Relaxed point defects in Cu4Al4Si7Se18 (C2)

Each is one defect in a periodic cell, named by the atoms that it adds and removes. Nearby atoms may have rearranged, and its site needn't be the most stable one. Unless it was free, the lattice is the bulk crystal's, which may come from another functional.

Si in place of one Cu atom (Al8Cu7Se36Si15, charge -3), loosely relaxed in r2SCAN+rVV10:
66
Lattice="0 -10.6926 0 -10.9852 0 -0.0092 2.7306 0 -13.271" pbc="T T T"
Se -5.308 -8.271 -13.192
Si -2.714 -5.227 -13.202
Se -5.516 -2.199 -13.244
Si 1.361 -1.302 -12.062
Si -4.134 -6.669 -11.962
Si -6.906 -9.342 -11.948
Si -1.198 -4.04 -11.855
Se -0.03 -10.686 -10.767
Se -8.3 -7.913 -10.77
Se -5.58 -5.331 -10.782
Se -8.273 -2.715 -10.82
Se -2.697 -2.594 -10.8
Se -2.756 -8.031 -10.702
Se -5.552 -0.047 -10.677
Se 0.132 -5.467 -10.637
Cu 1.415 -9.402 -9.352
Cu -4.079 -4.014 -9.449
Cu -4.163 -9.356 -9.321
Al -6.805 -6.761 -9.287
Al -1.452 -6.631 -9.266
Cu 1.328 -3.914 -9.261
Al -6.993 -1.363 -9.331
Al -1.273 -1.42 -9.282
Se -8.22 -5.339 -7.954
Se -5.476 -2.666 -8.003
Se -2.767 -0.063 -7.961
Se -0.026 -8.05 -7.942
Se -2.863 -5.323 -7.88
Se -8.367 -0.127 -7.858
Se -5.461 -8.088 -7.817
Se 0.006 -2.691 -7.727
Si -6.9 -9.494 -6.689
Si -1.427 -9.386 -6.676
Si -6.82 -4.014 -6.688
Si -1.444 -4.076 -6.54
Se -8.267 -8.101 -5.622
Se -5.422 -5.366 -5.498
Se -0.03 -10.663 -5.4
Se -2.811 -8.085 -5.426
Se -8.306 -2.886 -5.396
Se -2.836 -2.657 -5.365
Se -5.505 -0.132 -5.445
Se -0.229 -5.468 -5.318
Al -7.081 -6.545 -4.161
Cu -9.751 -9.19 -4.059
Al -6.986 -1.437 -4.061
Cu -4.176 -9.435 -3.976
Cu -4.169 -4.066 -3.907
Al -1.401 -1.327 -3.938
Al -1.399 -7.203 -3.622
Si -9.121 -5.336 -3.545
Se -8.259 -10.575 -2.764
Se -5.641 -7.965 -2.739
Se -10.242 -7.327 -2.671
Se 0.12 -2.7 -2.706
Se -2.737 -5.451 -2.559
Se -5.445 -2.516 -2.559
Se -2.979 -0.249 -2.52
Si -1.678 -9.119 -1.747
Se -7.926 -5.462 -1.489
Si -9.664 -1.193 -1.506
Si -4.247 -6.704 -1.391
Si -6.785 -3.618 -1.049
Si -0.132 -10.456 -0.223
Se -3.108 -8.231 -0.1
Se -2.564 -2.851 -0.004

Si in place of one Cu atom (Al8Cu7Se36Si15, charge +2, atomic moments summing to 0.6 μB), relaxed in r2SCAN+rVV10:
66
Lattice="0 -10.6926 0 -10.9852 0 -0.0092 2.7306 0 -13.271" pbc="T T T"
Si -2.77 -5.353 -13.265
Si 2.693 -10.677 -13.235
Se -5.357 -8.173 -13.238
Se 0.088 -2.794 -13.241
Si -6.832 -9.336 -11.891
Si -4.125 -6.773 -11.88
Si -1.35 -3.978 -11.882
Si 1.322 -1.402 -11.873
Se -8.272 -7.918 -10.791
Se 0.032 -5.451 -10.761
Se -2.788 -2.556 -10.783
Se -5.446 -0.108 -10.775
Se -0.017 -10.658 -10.701
Se -2.726 -8.106 -10.655
Se -5.459 -5.367 -10.668
Se -8.238 -2.755 -10.704
Cu -4.202 -9.4 -9.289
Cu 1.454 -9.361 -9.326
Al -6.788 -6.809 -9.285
Al -1.418 -6.64 -9.28
Cu 1.298 -4.051 -9.302
Cu -3.979 -4.036 -9.337
Al -1.326 -1.38 -9.287
Al -6.933 -1.292 -9.323
Se -8.25 -5.424 -7.952
Se -5.433 -2.652 -7.988
Se 0.056 -7.979 -7.908
Se -2.762 -0.042 -7.894
Se -5.453 -8.083 -7.766
Se -2.745 -5.331 -7.757
Se 0.08 -2.66 -7.81
Se -8.313 -0.046 -7.815
Si -6.777 -4.089 -6.849
Si -1.35 -9.357 -6.724
Si -6.897 -9.416 -6.601
Si -1.377 -3.919 -6.615
Se -8.247 -2.744 -5.582
Se 0.068 -10.677 -5.474
Se -2.768 -8.007 -5.512
Se -5.385 -5.333 -5.53
Se -8.302 -8.048 -5.382
Se -2.798 -2.646 -5.352
Se -5.495 -0.079 -5.369
Se 0.095 -5.324 -5.285
Al -6.764 -6.692 -4.164
Al -1.398 -1.191 -4.057
Cu -4.069 -9.353 -4.019
Al -6.94 -1.399 -3.998
Cu -9.728 -9.339 -3.913
Al -1.455 -6.796 -3.937
Cu -4.208 -4.009 -3.932
Si -9.561 -3.881 -3.898
Se -5.543 -8.058 -2.637
Se -8.294 -5.502 -2.623
Se -2.763 -5.335 -2.576
Se -8.306 -0.038 -2.589
Se -0.247 -2.696 -2.462
Se -5.508 -2.598 -2.505
Se -2.841 -0.069 -2.541
Se 0.014 -7.919 -2.447
Si -1.454 -9.337 -1.363
Si -4.128 -6.746 -1.386
Si -6.927 -3.982 -1.361
Si -9.639 -1.391 -1.326
Se -2.915 -8.164 -0.028
Se -8.455 -2.9 -0.036

Si in place of one Cu atom (Al8Cu7Se36Si15, charge -2, atomic moments summing to 0.5 μB), loosely relaxed in r2SCAN+rVV10:
66
Lattice="0 -10.6926 0 -10.9852 0 -0.0092 2.7306 0 -13.271" pbc="T T T"
Se -5.349 -8.185 -13.2
Si -2.768 -5.217 -13.211
Se -5.448 -2.23 -13.22
Si 1.339 -1.313 -12.045
Si -6.907 -9.306 -11.93
Si -4.169 -6.661 -11.907
Si -1.243 -4.024 -11.843
Se -0.028 -10.671 -10.762
Se -8.266 -2.723 -10.843
Se -2.722 -2.585 -10.773
Se -2.753 -8.008 -10.693
Se -8.309 -7.901 -10.743
Se 0.109 -5.461 -10.66
Se -5.574 -5.312 -10.713
Se -5.541 -0.03 -10.701
Cu -4.061 -4.013 -9.384
Al -6.988 -1.359 -9.359
Cu -4.143 -9.36 -9.326
Cu 1.422 -9.408 -9.333
Cu 1.336 -3.93 -9.288
Al -1.274 -1.4 -9.28
Al -6.813 -6.766 -9.247
Al -1.438 -6.622 -9.244
Se -5.495 -2.653 -7.99
Se -0.019 -8.054 -7.926
Se -8.244 -5.341 -7.926
Se -8.353 -0.148 -7.858
Se -2.763 -0.06 -7.946
Se -5.438 -8.101 -7.813
Se -2.82 -5.309 -7.831
Se 0.056 -2.654 -7.752
Si -6.86 -9.533 -6.705
Si -1.419 -9.39 -6.655
Si -6.836 -4.008 -6.686
Si -1.396 -4.005 -6.561
Se -8.231 -8.144 -5.639
Se -5.406 -5.346 -5.511
Se -0.009 -10.667 -5.388
Se -2.802 -8.085 -5.401
Se -2.807 -2.642 -5.357
Se -5.48 -0.16 -5.438
Se -0.261 -5.47 -5.312
Se -8.322 -2.905 -5.341
Al -7.032 -6.575 -4.229
Cu -9.694 -9.222 -4.055
Cu -4.179 -9.445 -3.968
Al -6.97 -1.429 -4.039
Si -9.144 -5.386 -3.885
Cu -4.146 -4.063 -3.912
Al -1.369 -1.329 -3.926
Al -1.455 -7.315 -3.514
Se -10.226 -7.298 -2.772
Se -8.241 -10.582 -2.717
Se -5.674 -7.975 -2.748
Se 0.125 -2.709 -2.657
Se -5.4 -2.502 -2.562
Se -2.755 -5.48 -2.546
Se -2.962 -0.254 -2.513
Si -1.706 -9.146 -1.675
Se -8.096 -5.33 -1.743
Si -9.631 -1.216 -1.459
Si -4.289 -6.711 -1.394
Si -6.799 -3.632 -1.145
Si -0.125 -10.469 -0.189
Se -3.171 -8.244 -0.075
Se -2.601 -2.851 -0.006

Si in place of one Al atom (Al7Cu8Se36Si15, charge -1), loosely relaxed in r2SCAN+rVV10:
66
Lattice="0 -10.6926 0 -10.9852 0 -0.0092 2.7306 0 -13.271" pbc="T T T"
Si -8.253 -0.001 -13.252
Se -5.375 -8.193 -13.226
Se 0.139 -2.838 -13.227
Si -6.836 -9.352 -11.859
Si -4.137 -6.761 -11.899
Si -1.337 -4.006 -11.882
Si 1.354 -1.409 -11.87
Se -8.276 -7.907 -10.78
Se -2.773 -2.567 -10.786
Se -2.738 -8.109 -10.686
Se 0.027 -5.474 -10.737
Se -5.506 -5.357 -10.715
Se -5.471 -0.125 -10.71
Se -0.026 -0.005 -10.7
Se -8.249 -2.762 -10.648
Cu 1.43 -9.361 -9.352
Cu -4.045 -4.024 -9.358
Cu -4.19 -9.387 -9.278
Al -6.803 -6.768 -9.265
Al -1.469 -6.638 -9.264
Cu 1.263 -4.058 -9.261
Al -1.314 -1.43 -9.243
Al -6.954 -1.31 -9.245
Se 0.005 -8.016 -7.939
Se -8.256 -5.406 -7.917
Se -5.464 -2.673 -7.941
Se -2.771 -0.052 -7.897
Se -8.326 -10.68 -7.804
Se -5.46 -8.059 -7.774
Se -2.833 -5.363 -7.814
Se -0.001 -2.733 -7.766
Si -1.391 -9.355 -6.687
Si -6.859 -4.03 -6.712
Si -6.902 -9.372 -6.565
Si -1.502 -3.984 -6.505
Se -2.794 -8.035 -5.464
Se -5.442 -5.341 -5.493
Se -8.295 -2.7 -5.515
Se 0.043 -0.04 -5.509
Se -0.011 -5.4 -5.403
Se -5.491 -0.066 -5.404
Se -8.293 -8.012 -5.344
Se -2.714 -2.625 -5.291
Cu -4.116 -9.379 -4.002
Al -1.424 -6.709 -3.993
Al -6.819 -6.623 -4.036
Cu -9.603 -4.028 -4.013
Cu -4.188 -3.964 -4.01
Al -6.93 -1.422 -4.022
Cu -9.726 -9.369 -3.905
Si -0.597 -0.345 -3.255
Se -0.03 -2.576 -2.699
Se -5.53 -8.061 -2.61
Se -8.301 -5.422 -2.572
Se -2.798 -5.323 -2.602
Se -2.855 -0.16 -2.645
Se -8.195 -0.002 -2.554
Se 0.038 -7.802 -2.469
Se -5.471 -2.584 -2.522
Si -1.339 -9.455 -1.49
Si -4.086 -6.759 -1.378
Si -6.897 -4.006 -1.41
Si -9.575 -1.409 -1.332
Se -2.825 -8.188 -0.114
Si -5.484 -5.353 -0.015
Se -8.324 -2.843 -0.024

Si in place of one Se atom (Al8Cu8Se35Si15, charge +2), loosely relaxed in r2SCAN+rVV10:
66
Lattice="0 -10.6926 0 -10.9852 0 -0.0092 2.7306 0 -13.271" pbc="T T T"
Se -5.39 -8.165 -13.275
Si -2.808 -5.314 -13.239
Se 0.078 -2.765 -13.224
Si -6.806 -9.361 -11.902
Si -4.173 -6.758 -11.916
Si -1.315 -4.022 -11.879
Si 1.368 -1.426 -11.858
Se 0.098 -5.466 -10.767
Se -5.443 -0.173 -10.8
Se -2.763 -8.114 -10.72
Se -8.152 -7.962 -10.668
Se -5.504 -5.322 -10.71
Se -8.232 -2.763 -10.612
Se -2.742 -2.76 -10.595
Se 0.019 -0.068 -10.61
Cu -4.175 -9.485 -9.374
Al -1.371 -6.71 -9.386
Cu 1.548 -9.458 -9.333
Al -6.885 -1.308 -9.255
Al -6.698 -6.708 -9.211
Cu -4.098 -4.165 -9.189
Cu 1.322 -4.092 -9.228
Al -1.229 -1.553 -9.199
Se 0.097 -8.019 -8.063
Se -2.786 -0.184 -8.012
Se -5.429 -2.667 -7.863
Se -8.202 -5.439 -7.847
Se -8.171 -10.662 -7.727
Se -5.235 -8.135 -7.724
Se -2.799 -5.621 -7.657
Se 0.045 -2.87 -7.649
Si -1.487 -9.294 -7.017
Si -6.856 -4 -6.658
Si -6.794 -9.371 -6.447
Si -1.397 -4.117 -6.406
Si -3.109 -7.733 -6.199
Se -0.059 -10.493 -5.639
Se -5.448 -5.306 -5.408
Se -8.282 -2.677 -5.447
Se -8.237 -7.991 -5.346
Se -2.821 -2.695 -5.337
Se -5.334 -10.628 -5.243
Se -0.119 -5.579 -5.238
Cu -3.785 -8.788 -4.243
Al -1.318 -1.179 -4.157
Cu -9.768 -9.339 -3.991
Al -6.834 -6.597 -3.958
Cu -9.622 -4.061 -3.99
Al -1.791 -6.849 -3.924
Al -6.901 -1.362 -3.947
Cu -4.225 -3.984 -3.833
Se -2.818 -10.539 -2.814
Se -0.099 -2.64 -2.69
Se -8.31 -10.64 -2.624
Se -5.451 -8.042 -2.636
Se -0.084 -7.897 -2.571
Se -8.318 -5.428 -2.509
Se -2.786 -5.28 -2.444
Se -5.482 -2.519 -2.422
Si -1.441 -9.319 -1.397
Si -6.948 -3.957 -1.37
Si -9.647 -1.377 -1.423
Si -4.142 -6.714 -1.296
Se -8.434 -2.788 -0.056
Si -0.029 -10.688 0
Se -2.89 -8.19 -0.011

Si in place of one Se atom (Al8Cu8Se35Si15, charge -2), loosely relaxed in r2SCAN+rVV10:
66
Lattice="0 -10.6926 0 -10.9852 0 -0.0092 2.7306 0 -13.271" pbc="T T T"
Se -5.412 -8.119 -13.194
Si -2.749 -5.293 -13.208
Se -5.465 -2.669 -13.246
Si 1.607 -1.489 -12.147
Si -1.234 -3.858 -11.999
Si -4.152 -6.702 -11.892
Si -6.844 -9.272 -11.833
Se 0.04 -0.206 -10.949
Se -2.788 -8.065 -10.652
Se -8.328 -7.914 -10.721
Se -0.001 -5.482 -10.723
Se -5.553 -5.336 -10.684
Se -8.202 -2.788 -10.662
Se -2.876 -2.626 -10.729
Se -5.514 -0.093 -10.695
Cu 1.33 -9.507 -9.447
Al -1.314 -1.484 -9.393
Cu -4.214 -9.384 -9.258
Al -1.455 -6.616 -9.274
Cu -4.136 -4.023 -9.268
Cu 1.236 -4.035 -9.297
Al -6.855 -6.738 -9.243
Al -6.997 -1.304 -9.242
Se -0.008 -8.084 -7.998
Se -2.734 -0.09 -7.992
Se -8.32 -5.386 -7.9
Se -5.561 -2.665 -7.863
Se -5.512 -8.064 -7.777
Se -2.831 -5.339 -7.78
Se 0.013 -2.681 -7.782
Se -8.386 -0.01 -7.79
Si -1.379 -9.424 -6.733
Si -6.954 -9.376 -6.569
Si -6.962 -4.024 -6.648
Si -1.434 -3.99 -6.561
Se -2.84 -8.076 -5.572
Se -5.49 -5.351 -5.49
Se -0.005 -10.692 -5.432
Se -0.035 -5.41 -5.386
Se -2.826 -2.614 -5.366
Se -5.54 -0.066 -5.396
Se -8.315 -7.984 -5.344
Se -8.4 -2.8 -5.345
Al -1.505 -6.784 -4.068
Cu -4.11 -9.369 -4.037
Al -6.829 -6.632 -3.982
Cu -4.242 -3.986 -3.984
Al -6.976 -1.433 -4.003
Cu -9.718 -9.348 -3.928
Al -1.348 -1.298 -3.889
Cu -9.838 -4.139 -3.703
Se -2.827 -5.374 -2.652
Se -8.179 -10.625 -2.613
Se -5.524 -8.085 -2.603
Se -0.037 -7.894 -2.538
Se -8.267 -5.468 -2.482
Se -5.475 -2.579 -2.519
Se -2.878 -0.018 -2.521
Si -0.043 -2.683 -2.432
Si -1.435 -9.328 -1.383
Si -4.155 -6.728 -1.353
Si -9.537 -1.334 -1.37
Si -6.903 -3.979 -1.339
Se -1.619 -2.998 -0.554
Si -10.851 -10.574 -0.029
Se -2.837 -8.091 -0.018

Si in place of one Se atom (Al8Cu8Se35Si15, charge +1, atomic moments summing to 0.6 μB), relaxed in r2SCAN+rVV10:
66
Lattice="0 -10.6926 0 -10.9852 0 -0.0092 2.7306 0 -13.271" pbc="T T T"
Se -5.373 -8.175 -13.263
Si -2.794 -5.323 -13.244
Se 0.061 -2.791 -13.209
Si -6.833 -9.352 -11.911
Si -4.159 -6.769 -11.899
Si -1.34 -4.024 -11.852
Si 1.345 -1.417 -11.873
Se -8.254 -7.921 -10.805
Se -5.455 -0.136 -10.782
Se -2.753 -8.124 -10.696
Se 0.046 -5.474 -10.721
Se -5.495 -5.366 -10.674
Se -8.243 -2.768 -10.658
Se -0.029 -0.055 -10.663
Se -2.786 -2.768 -10.577
Cu 1.512 -9.426 -9.404
Cu -4.208 -9.431 -9.313
Al -6.809 -6.775 -9.261
Al -1.406 -6.722 -9.306
Al -6.9 -1.32 -9.286
Cu 1.312 -4.07 -9.248
Al -1.294 -1.492 -9.21
Cu -4.059 -4.249 -9.146
Se 0.119 -8.025 -8.038
Se -2.764 -0.095 -7.954
Se -8.238 -5.416 -7.875
Se -5.433 -2.698 -7.914
Se -5.423 -8.074 -7.789
Se -8.262 -0.009 -7.819
Se 0.018 -2.817 -7.709
Se -2.782 -5.691 -7.531
Si -1.399 -9.29 -6.871
Si -6.856 -4.012 -6.688
Si -6.876 -9.373 -6.571
Si -1.362 -4.109 -6.439
Si -2.822 -7.791 -5.744
Se 0.04 -10.582 -5.599
Se -8.276 -2.645 -5.508
Se -8.27 -8.003 -5.36
Se -5.449 -5.302 -5.421
Se -5.439 -0.014 -5.383
Se 0.067 -5.426 -5.267
Se -2.791 -2.701 -5.342
Cu -4.077 -9.046 -4.223
Al -1.289 -1.211 -4.144
Cu -9.741 -9.337 -3.965
Al -6.851 -6.598 -4.005
Cu -9.534 -3.953 -3.975
Al -6.919 -1.372 -3.988
Al -1.521 -6.677 -3.933
Cu -4.211 -3.987 -3.85
Se -2.788 -10.561 -2.828
Se -0.073 -2.646 -2.653
Se -8.281 -10.653 -2.606
Se -5.51 -8.019 -2.62
Se -0.001 -7.883 -2.508
Se -8.304 -5.403 -2.531
Se -5.483 -2.518 -2.456
Se -2.755 -5.262 -2.448
Si -1.432 -9.309 -1.424
Si -6.927 -3.956 -1.374
Si -9.624 -1.375 -1.402
Si -4.125 -6.709 -1.334
Si -0.035 -10.687 -0.012
Se -2.907 -8.203 -0.046
Se -8.404 -2.793 -0.04

Si in place of one Se atom (Al8Cu8Se35Si15, charge -1, atomic moments summing to 0.5 μB), loosely relaxed in r2SCAN+rVV10:
66
Lattice="0 -10.6926 0 -10.9852 0 -0.0092 2.7306 0 -13.271" pbc="T T T"
Se -5.388 -8.131 -13.205
Se -5.474 -2.668 -13.247
Si 1.648 -1.493 -12.108
Si -1.366 -3.992 -11.956
Si -4.159 -6.717 -11.877
Si -6.832 -9.266 -11.833
Se 0.058 -0.208 -10.948
Se 0.023 -5.439 -10.761
Se -2.823 -2.603 -10.763
Se -2.763 -8.061 -10.657
Se -8.318 -7.907 -10.727
Se -5.55 -5.328 -10.694
Se -5.502 -0.08 -10.69
Se -8.157 -2.779 -10.629
Cu 1.343 -9.499 -9.449
Al -1.271 -1.458 -9.365
Cu -4.205 -9.367 -9.258
Al -1.448 -6.603 -9.279
Cu -4.124 -4.004 -9.298
Cu 1.257 -4.022 -9.293
Al -6.846 -6.739 -9.241
Al -6.974 -1.276 -9.217
Se -0.002 -8.071 -8.009
Se -2.727 -0.082 -8.001
Se -8.318 -5.389 -7.9
Se -5.54 -2.661 -7.862
Se -5.505 -8.056 -7.769
Se -2.825 -5.321 -7.801
Se 0.024 -2.687 -7.771
Se -8.384 0 -7.781
Si -1.378 -9.415 -6.734
Si -6.961 -4.02 -6.65
Si -6.955 -9.365 -6.562
Si -1.437 -3.986 -6.554
Se -2.843 -8.075 -5.575
Se -5.497 -5.345 -5.49
Se -0.04 -5.409 -5.388
Se -2.838 -2.609 -5.373
Se -5.545 -0.063 -5.395
Se -0.011 -0.001 -5.43
Se -8.326 -7.978 -5.339
Se -8.41 -2.787 -5.347
Al -1.506 -6.79 -4.069
Cu -4.104 -9.382 -4.035
Al -6.838 -6.629 -3.986
Cu -4.255 -3.977 -3.985
Al -6.983 -1.421 -4.003
Cu -9.733 -9.342 -3.929
Al -1.37 -1.302 -3.896
Cu -9.824 -4.125 -3.732
Se -2.833 -5.37 -2.665
Se -8.221 -10.64 -2.611
Se -5.538 -8.097 -2.616
Se -0.042 -7.891 -2.529
Se -8.284 -5.469 -2.476
Se -5.482 -2.564 -2.517
Se -2.883 -0.033 -2.503
Si -0.082 -2.713 -2.413
Si -1.441 -9.327 -1.382
Si -4.149 -6.75 -1.392
Si -6.927 -3.958 -1.369
Si -9.564 -1.342 -1.358
Se -1.567 -3.1 -0.456
Si -10.858 -10.561 -0.019
Se -2.857 -8.097 -0.025
Si -5.528 -5.339 -0.014

Se in place of one Cu atom (Al8Cu7Se37Si14, charge -1), loosely relaxed in r2SCAN+rVV10:
66
Lattice="0 -10.6926 0 -10.9852 0 -0.0092 2.7306 0 -13.271" pbc="T T T"
Se -5.125 -8.368 -13.246
Si 1.4 -1.443 -11.951
Si -6.754 -9.398 -11.949
Si -4.075 -6.809 -11.923
Si -1.298 -4.025 -11.944
Se -8.212 -7.953 -10.853
Se -5.475 -5.399 -10.775
Se -2.731 -2.587 -10.845
Se 0.042 -0.034 -10.751
Se 0.069 -5.455 -10.749
Se -8.226 -2.779 -10.687
Se -5.437 -0.167 -10.741
Se -2.709 -8.079 -10.602
Cu 1.493 -9.379 -9.398
Cu -4.035 -4.03 -9.432
Cu -4.176 -9.442 -9.301
Al -6.786 -6.796 -9.315
Al -1.397 -6.613 -9.25
Cu 1.289 -4.037 -9.256
Al -1.27 -1.441 -9.318
Al -6.947 -1.308 -9.287
Se 0.052 -8.039 -7.977
Se -5.46 -2.699 -8.006
Se -2.731 -0.108 -7.959
Se -8.237 -5.441 -7.949
Se -5.443 -8.085 -7.84
Se -2.779 -5.279 -7.837
Se 0.076 -2.645 -7.756
Se -8.301 -0.008 -7.824
Si -1.368 -9.393 -6.753
Si -6.835 -4.056 -6.756
Si -6.861 -9.388 -6.589
Si -1.379 -3.976 -6.572
Se -2.882 -8.062 -5.66
Se -5.393 -5.347 -5.539
Se -8.257 -2.742 -5.545
Se 0.067 -10.484 -5.377
Se -8.241 -8.112 -5.351
Se 0 -5.403 -5.43
Se -5.448 -0.117 -5.435
Se -2.769 -2.635 -5.329
Al -1.479 -6.84 -4.174
Al -6.799 -6.668 -4.133
Cu -4.017 -9.445 -4.05
Cu -9.548 -4.073 -4.035
Al -6.923 -1.429 -4.038
Al -1.31 -1.206 -4.01
Cu -4.151 -4.065 -3.93
Se 0.116 -8.328 -3.124
Se -5.517 -8.103 -2.73
Se -0.033 -2.756 -2.672
Se -8.339 -0.033 -2.748
Se -8.255 -5.494 -2.618
Se -2.727 -5.488 -2.624
Se -5.462 -2.615 -2.534
Se -2.724 -0.01 -2.507
Si -9.588 -1.422 -1.481
Si -4.154 -6.836 -1.408
Si -6.915 -4.035 -1.439
Si -1.342 -9.152 -1.238
Se -0.1 -7.191 -0.974
Se -8.382 -2.858 -0.109
Si -10.943 -0.019 -0.057
Se -3.233 -8.388 -0.006
Si -5.48 -5.367 -0.049
Se -2.561 -2.872 -0.027

Se in place of one Cu atom (Al8Cu7Se37Si14, charge -3), loosely relaxed in r2SCAN+rVV10:
66
Lattice="0 -10.6926 0 -10.9852 0 -0.0092 2.7306 0 -13.271" pbc="T T T"
Se 0.314 -2.954 -13.198
Si -8.257 -0.019 -13.229
Se -5.267 -8.51 -13.137
Si -4.138 -6.799 -12.026
Si -1.316 -4.058 -11.975
Si -6.808 -9.508 -11.766
Si 1.4 -1.448 -11.835
Se -8.217 -7.868 -10.926
Se -2.745 -2.569 -10.925
Se -5.5 -5.402 -10.829
Se -2.808 -8.113 -10.657
Se -0.026 -5.518 -10.714
Se -0.031 -0.023 -10.726
Se -8.264 -2.722 -10.489
Se -5.667 -0.232 -10.388
Cu -3.906 -4.141 -9.583
Cu 1.309 -9.134 -9.534
Al -6.756 -6.825 -9.34
Al -1.547 -6.636 -9.266
Cu 1.263 -4.159 -9.255
Al -1.365 -1.446 -9.317
Cu -4.276 -9.38 -9.238
Al -7.162 -1.446 -8.707
Se -5.249 -2.83 -8.124
Se -8.18 -5.505 -7.985
Se -8.397 -10.231 -7.854
Se -0.029 -7.941 -7.938
Se -2.755 -0.039 -7.931
Se -2.893 -5.356 -7.791
Se -0.086 -2.782 -7.833
Se -5.409 -7.948 -7.71
Si -6.732 -4.063 -6.871
Si -1.342 -9.384 -6.71
Si -6.926 -9.201 -6.49
Si -1.475 -4.041 -6.518
Se -8.107 -2.353 -6.499
Se -2.755 -8.047 -5.509
Se 0.059 -0.009 -5.466
Se -5.573 -0.025 -5.38
Se -5.482 -5.264 -5.325
Se -0.012 -5.229 -5.266
Se -2.854 -2.605 -5.344
Se -8.312 -7.862 -5.242
Cu -4.033 -9.418 -4.072
Al -1.421 -6.702 -4.028
Al -1.345 -1.29 -3.975
Cu -9.738 -9.315 -3.934
Al -6.93 -6.492 -3.804
Cu -4.282 -3.808 -3.788
Al -6.879 -1.459 -3.836
Se -8.056 -3.464 -3.671
Se -5.444 -8.086 -2.71
Se -8.298 -10.629 -2.566
Se -2.789 -5.332 -2.612
Se -0.125 -2.692 -2.552
Se -0.019 -7.893 -2.47
Se -2.807 -0.057 -2.534
Se -5.266 -2.299 -2.21
Se -8.189 -6.008 -1.869
Si -7.073 -3.874 -1.616
Si -4.16 -6.729 -1.419
Si -9.664 -1.381 -1.398
Si -1.435 -9.33 -1.346
Si -5.58 -5.272 -0.141
Se -2.906 -8.124 -0.032
Se -8.395 -2.727 -0.042

Se in place of one Al atom (Al7Cu8Se37Si14, charge +1), relaxed in r2SCAN+rVV10:
66
Lattice="0 -10.6926 0 -10.9852 0 -0.0092 2.7306 0 -13.271" pbc="T T T"
Si -8.25 -0.005 -13.254
Se -5.385 -8.172 -13.236
Si -2.791 -5.336 -13.249
Se 0.107 -2.824 -13.234
Si -6.834 -9.341 -11.872
Si -4.169 -6.747 -11.878
Si -1.343 -4.003 -11.879
Si 1.356 -1.421 -11.883
Se -8.273 -7.904 -10.787
Se -2.787 -2.564 -10.81
Se -0.001 -10.682 -10.725
Se -2.76 -8.087 -10.666
Se 0.031 -5.454 -10.728
Se -5.511 -5.335 -10.685
Se -8.233 -2.755 -10.668
Se -5.464 -0.112 -10.737
Cu 1.441 -9.351 -9.355
Cu -4.036 -4.003 -9.355
Cu -4.206 -9.397 -9.279
Al -6.809 -6.762 -9.264
Al -1.465 -6.624 -9.271
Cu 1.289 -4.036 -9.271
Al -1.319 -1.411 -9.313
Al -6.949 -1.282 -9.266
Se 0 -8.014 -7.95
Se -5.46 -2.649 -7.951
Se -8.252 -5.389 -7.904
Se -2.785 -0.101 -7.925
Se -8.321 -10.672 -7.806
Se -5.458 -8.057 -7.769
Se -2.799 -5.309 -7.788
Se 0.059 -2.64 -7.799
Si -1.391 -9.399 -6.768
Si -6.846 -4.004 -6.723
Si -6.895 -9.379 -6.566
Si -1.358 -3.979 -6.605
Se -2.936 -8.097 -5.638
Se 0.047 -10.631 -5.472
Se -5.418 -5.302 -5.48
Se 0.173 -5.339 -5.514
Se -8.285 -2.658 -5.543
Se -5.488 -0.074 -5.383
Se -8.278 -8.004 -5.337
Se -2.755 -2.687 -5.314
Cu -9.534 -4.018 -4.058
Cu -4.048 -9.409 -4.037
Se -1.435 -6.8 -3.999
Al -6.794 -6.615 -4.036
Al -6.948 -1.408 -4.017
Al -1.289 -1.281 -4.023
Cu -9.712 -9.329 -3.885
Cu -4.225 -4.002 -3.861
Se -8.242 -10.689 -2.573
Se -5.488 -8.074 -2.644
Se -8.276 -5.43 -2.579
Se 0.005 -2.736 -2.626
Se -2.779 -0.095 -2.565
Se -5.501 -2.542 -2.478
Se -2.824 -5.233 -2.43
Se 0.118 -7.971 -2.332
Si -6.929 -3.99 -1.385
Si -9.602 -1.404 -1.38
Si -1.446 -9.373 -1.336
Si -4.153 -6.758 -1.341
Se -2.888 -8.168 -0.009
Se -8.383 -2.829 -0.03
